Relaxed surfaces of YCa7Pd8 (Pmm2)

Miller indices refer to the conventional cell with roughly a = 7.8 Å, b = 4.4 Å, c = 10.7 Å. A slab's termination, or an adsorbate's site, needn't be the most stable one. Unless it was free, the lattice is the bulk crystal's, which may come from another functional.

A (001) slab (7 Ca, 8 Pd and 1 Y atoms), relaxed in r2SCAN with the first 8 atoms held:
16
Lattice="4.3998 0 0 0 7.7749 0 0 0 23.7451" pbc="T T F"
Pd 0 3.887 9.975
Pd 0 0 10.085
Ca 2.2 1.95 10.645
Ca 2.2 5.825 10.645
Y 0 0 13.027
Ca 0 3.887 13.016
Pd 2.2 1.816 13.664
Pd 2.2 5.959 13.664
Ca 0 1.94 7.667
Ca 0 5.835 7.667
Pd 2.2 3.887 8.331
Pd 2.2 0 8.387
Pd 0 1.902 15.305
Pd 0 5.873 15.305
Ca 2.2 3.887 15.967
Ca 2.2 0 16.078
